Relaxed surfaces of Sr2Cs2TiTa2O10 (Fmm2)

Miller indices refer to the conventional cell with roughly a = 31.8 Å, b = 5.6 Å, c = 5.7 Å. A slab's termination, or an adsorbate's site, needn't be the most stable one. Unless it was free, the lattice is the bulk crystal's, which may come from another functional.

A (100) slab (2 Cs, 10 O, 2 Sr, 2 Ta and 1 Ti atoms), relaxed in r2SCAN:
17
Lattice="3.9906 0 0 -0.0051 3.9906 0 0 0 29.5365" pbc="T T F"
Cs 2.029 1.959 8.175
O 0.036 3.949 8.888
Ta 0.021 3.965 10.74
O 0.038 1.955 10.935
O 2.031 3.95 10.935
O 0.058 3.927 12.839
Sr 1.989 1.999 12.872
Ti 3.951 0.039 14.768
O 0.05 1.926 14.768
O 2.06 3.939 14.768
Sr 1.989 1.999 16.664
O 0.058 3.927 16.698
O 0.038 1.955 18.602
O 2.031 3.95 18.602
Ta 0.021 3.965 18.796
O 0.036 3.949 20.649
Cs 2.029 1.959 21.362
